Relaxed surfaces of Hf6CoSb2 (P-62m)

Miller indices refer to the conventional cell with roughly a = 7.7 Å, c = 3.6 Å. A slab's termination, or an adsorbate's site, needn't be the most stable one. Unless it was free, the lattice is the bulk crystal's, which may come from another functional.

A (10-10) slab (2 Co, 12 Hf and 4 Sb atoms), relaxed in r2SCAN:
18
Lattice="3.5719 0 0 0 7.7037 0 0 0 26.9777" pbc="T T F"
Hf 1.786 1.643 7.823
Sb 0 3.939 7.878
Hf 0 6.835 8.567
Co 1.786 7.624 10.064
Hf 0 1.846 10.191
Hf 1.786 4.566 10.176
Hf 0 6.738 11.719
Sb 0 3.821 12.411
Hf 1.786 1.498 12.807
Hf 1.786 5.35 14.171
Sb 0 7.673 14.567
Hf 0 2.886 15.259
Hf 1.786 0.715 16.802
Hf 0 5.698 16.787
Co 1.786 3.772 16.913
Hf 0 2.983 18.411
Sb 0 0.087 19.1
Hf 1.786 5.494 19.155

A (11-20) slab (3 Co, 18 Hf and 6 Sb atoms), relaxed in r2SCAN with the first 9 atoms held:
27
Lattice="3.5719 0 0 0 13.3432 0 0 0 25.4621" pbc="T T F"
Hf 0 6.672 11.352
Hf 1.786 4.019 11.659
Hf 1.786 9.325 11.659
Hf 1.786 0 12.402
Sb 0 2.224 13.191
Co 1.786 6.672 13.191
Sb 0 11.119 13.191
Hf 0 5.079 14.11
Hf 0 8.264 14.11
Hf 0 0 7.502
Hf 1.786 2.469 8.015
Hf 1.786 10.874 8.015
Hf 1.786 6.672 8.925
Co 1.786 0 9.226
Sb 0 4.439 9.274
Sb 0 8.905 9.274
Hf 0 1.599 10.303
Hf 0 11.745 10.303
Hf 0 0 15.196
Hf 1.786 2.656 15.495
Hf 1.786 10.687 15.495
Hf 1.786 6.672 16.135
Co 1.786 0 17.144
Sb 0 4.475 17.094
Sb 0 8.868 17.094
Hf 0 1.586 17.814
Hf 0 11.757 17.814

A (21-30) slab (5 Co, 30 Hf and 10 Sb atoms), relaxed in r2SCAN with the first 18 atoms held:
45
Lattice="3.5719 0 0 0 20.382 0 0 0 28.2959" pbc="T T F"
Co 1.786 7.279 12.027
Hf 1.786 0.579 12.514
Hf 1.786 16.874 12.543
Hf 0 9.017 12.629
Hf 0 14.211 12.743
Sb 0 2.912 12.868
Hf 0 5.889 13.231
Hf 1.786 11.664 13.546
Sb 0 18.926 13.708
Co 1.786 14.559 14.549
Hf 1.786 7.858 15.035
Hf 1.786 3.772 15.065
Hf 0 16.296 15.151
Hf 0 1.108 15.265
Sb 0 10.191 15.389
Hf 0 13.168 15.753
Hf 1.786 18.943 16.068
Sb 0 5.823 16.23
Hf 0 20.278 7.632
Hf 1.786 2.372 7.757
Sb 0 4.49 8.662
Hf 1.786 17.859 8.704
Co 1.786 20.296 9.351
Hf 0 1.761 10.126
Hf 1.786 9.516 10.227
Hf 0 6.977 10.266
Hf 1.786 13.787 10.35
Sb 0 16.048 10.263
Hf 0 19.015 10.782
Hf 1.786 4.338 11.03
Sb 0 11.655 11.121
Co 1.786 1.379 17.134
Hf 1.786 15.136 17.45
Hf 1.786 11.062 17.567
Hf 0 3.221 17.651
Hf 0 8.397 17.775
Sb 0 17.466 17.964
Hf 0 0.108 18.287
Hf 1.786 5.845 18.587
Sb 0 13.153 18.792
Co 1.786 8.78 19.686
Hf 1.786 2.225 19.81
Hf 0 10.467 20.042
Sb 0 4.437 20.516
Hf 0 7.374 20.664

A (11-21) slab (4 Co, 24 Hf and 8 Sb atoms), relaxed in r2SCAN with the first 18 atoms held:
36
Lattice="8.4915 0 0 -1.992 8.2545 0 0 0 24.226" pbc="T T F"
Sb 6.5 4.66 10.119
Sb 3.005 7.411 10.119
Hf 5.033 2.104 10.387
Hf 0.864 5.386 10.387
Hf 2.337 0.393 10.744
Hf -0.166 2.364 10.744
Hf 5.861 7.444 10.893
Co 2.254 2.862 11.429
Hf 3.839 4.876 11.488
Sb 6.5 1.065 12.738
Sb -0.489 6.568 12.738
Hf 6.536 4.012 13.006
Hf 2.367 7.294 13.006
Hf 3.839 2.302 13.363
Hf 1.337 4.272 13.363
Hf 0.864 1.097 13.512
Co 3.756 4.771 14.048
Hf 5.342 6.784 14.107
Sb 5.012 2.662 7.318
Sb 1.412 5.496 7.318
Hf 3.519 0.206 7.948
Hf -0.625 3.47 7.948
Hf 6.908 0.52 8.269
Hf 4.361 5.539 8.345
Hf -1.115 6.838 8.269
Co 0.794 1.008 8.765
Hf 2.422 3.077 8.908
Hf 5.75 0.831 15.488
Hf -0.541 5.784 15.488
Sb 2.955 0.128 15.808
Sb -0.569 2.903 15.808
Hf 5.229 4.039 15.82
Hf 2.699 6.031 15.82
Hf 2.314 2.938 15.906
Hf 0.107 0.136 16.467
Co 5.17 6.566 16.459
